Relaxed crystal structures

Mg2MoO5 (I4/mmm), relaxed in r2SCAN:
{"group": "I4/mmm", "cell": {"a": 6.332, "c": 11.606}, "sites": [["Mg", "4c", 0, 0.5, 0], ["Mg", "4d", 0, 0.5, 0.25], ["Mo", "4e", 0, 0, 0.1688], ["O", "4e", 0, 0, 0.3161], ["O", "16n", 0, 0.289, 0.1275]]}

Mg2MoO5 (P-1), relaxed in r2SCAN:
{"group": "P-1", "cell": {"a": 7.819, "b": 8.736, "c": 6.124, "alpha": 89.75, "beta": 101.3, "gamma": 106.42}, "sites": [["Mg", "2i", 0.3062, 0.697, 0.4563], ["Mg", "2i", 0.2572, 0.6865, 0.945], ["Mg", "2i", 0.0716, 0.3946, 0.6376], ["Mg", "2i", 0.1077, 0.9069, 0.1605], ["Mo", "2i", 0.3012, 0.0682, 0.708], ["Mo", "2i", 0.2884, 0.329, 0.1934], ["O", "2i", 0.1102, 0.143, 0.1323], ["O", "2i", 0.1213, 0.69, 0.1817], ["O", "2i", 0.2825, 0.4498, 0.9634], ["O", "2i", 0.2909, 0.9434, 0.9362], ["O", "2i", 0.1143, 0.1496, 0.6677], ["O", "2i", 0.1233, 0.6314, 0.6414], ["O", "2i", 0.2831, 0.4369, 0.4325], ["O", "2i", 0.2958, 0.9573, 0.4657], ["O", "2i", 0.495, 0.2766, 0.2469], ["O", "2i", 0.5035, 0.23, 0.7567]]}

Mg2MoO5 (P21/m), relaxed in r2SCAN:
{"group": "P2_1/m", "cell": {"a": 3.874, "b": 9.872, "c": 5.319, "beta": 110.35}, "sites": [["Mo", "2e", 0.2314, 0.25, 0.3584], ["Mg", "4f", 0.1432, 0.5598, 0.2887], ["O", "2e", 0.7308, 0.25, 0.4382], ["O", "4f", 0.0566, 0.1243, 0.0916], ["O", "4f", 0.3015, 0.0942, 0.6021]]}

Mg2MoO5 (P-1), relaxed in r2SCAN:
{"group": "P-1", "cell": {"a": 5.116, "b": 5.704, "c": 7.04, "alpha": 72.38, "beta": 88.99, "gamma": 63.85}, "sites": [["Mg", "1a", 0, 0, 0], ["Mg", "1b", 0, 0, 0.5], ["Mg", "2i", 0.3837, 0.2615, 0.2805], ["Mo", "2i", 0.6478, 0.725, 0.2263], ["O", "2i", 0.2589, 0.1804, 0.0393], ["O", "2i", 0.7985, -0.0207, 0.2529], ["O", "2i", 0.4275, 0.8369, 0.4294], ["O", "2i", 0.6242, 0.3669, 0.8466], ["O", "2i", 0.0481, 0.6029, 0.6575]]}

Mg2MoO5 (Cc), relaxed in r2SCAN:
{"group": "Cc", "cell": {"a": 10.296, "b": 5.083, "c": 7.384, "beta": 112.87}, "sites": [["Mg", "4a", 0, 0.0146, 0], ["Mg", "4a", 0.2345, 0.4739, 0.543], ["Mo", "4a", 0.3708, 0.024, 0.2388], ["O", "4a", 0.047, 0.3685, 0.9192], ["O", "4a", 0.1913, 0.1289, 0.6324], ["O", "4a", 0.2946, 0.3145, 0.3251], ["O", "4a", 0.37, 0.1971, 0.0237], ["O", "4a", 0.4452, 0.3103, 0.7255]]}

Mg2MoO5 (Cc), relaxed in r2SCAN:
{"group": "Cc", "cell": {"a": 10.015, "b": 5.183, "c": 7.287, "beta": 110.32}, "sites": [["Mg", "4a", 0, -0.0213, 0], ["Mg", "4a", 0.8689, 0.4959, 0.2812], ["Mo", "4a", 0.1314, 0.4758, 0.1861], ["O", "4a", 0.19, 0.8025, 0.1578], ["O", "4a", 0.3064, 0.3593, 0.3372], ["O", "4a", 0.0214, 0.2197, 0.2547], ["O", "4a", 0.9339, 0.6398, 0.0666], ["O", "4a", 0.1067, 0.6748, 0.4531]]}

Mg2MoO5 (P-1), relaxed in r2SCAN:
{"group": "P-1", "cell": {"a": 5.19, "b": 5.158, "c": 7.616, "alpha": 71.12, "beta": 73.12, "gamma": 95.1}, "sites": [["Mg", "1a", 0, 0, 0], ["Mg", "1f", 0.5, 0, 0.5], ["Mg", "2i", 0.0695, 0.2123, 0.289], ["Mo", "2i", 0.4131, 0.7468, 0.2211], ["O", "2i", 0.3322, 0.1693, 0.0393], ["O", "2i", 0.7243, 0.9811, 0.248], ["O", "2i", 0.1919, 0.8536, 0.4293], ["O", "2i", 0.8832, 0.3662, 0.8374], ["O", "2i", 0.5578, 0.592, 0.6545]]}

Mg2MoO5 (C2/c), relaxed in r2SCAN:
{"group": "C2/c", "cell": {"a": 5.074, "b": 14.29, "c": 9.632, "beta": 89.85}, "sites": [["Mg", "4a", 0, 0, 0], ["Mg", "4e", 0, 0.565, 0.25], ["Mg", "4e", 0, 0.1754, 0.25], ["Mg", "4e", 0, 0.7987, 0.25], ["Mo", "8f", 0.5117, 0.1242, 0.973], ["O", "8f", 0.3414, -0.0133, 0.1053], ["O", "8f", 0.7924, 0.0955, 0.113], ["O", "8f", 0.3516, 0.1812, 0.1293], ["O", "8f", 0.8025, 0.8917, 0.1119], ["O", "8f", 0.34, 0.79, 0.1333]]}

Mg2MoO5 (P-1), relaxed in r2SCAN:
{"group": "P-1", "cell": {"a": 5.079, "b": 5.664, "c": 6.604, "alpha": 80.57, "beta": 67.23, "gamma": 93.63}, "sites": [["Mo", "2i", 0.4146, 0.7453, 0.2018], ["Mg", "2i", 0.915, 0.2844, 0.1841], ["Mg", "2i", 0.2873, 0.1439, 0.436], ["O", "2i", 0.3044, 0.1442, 0.0928], ["O", "2i", 0.6431, 0.97, 0.2873], ["O", "2i", 0.1152, 0.7834, 0.4815], ["O", "2i", 0.857, 0.3667, 0.89], ["O", "2i", 0.4724, 0.5261, 0.71]]}
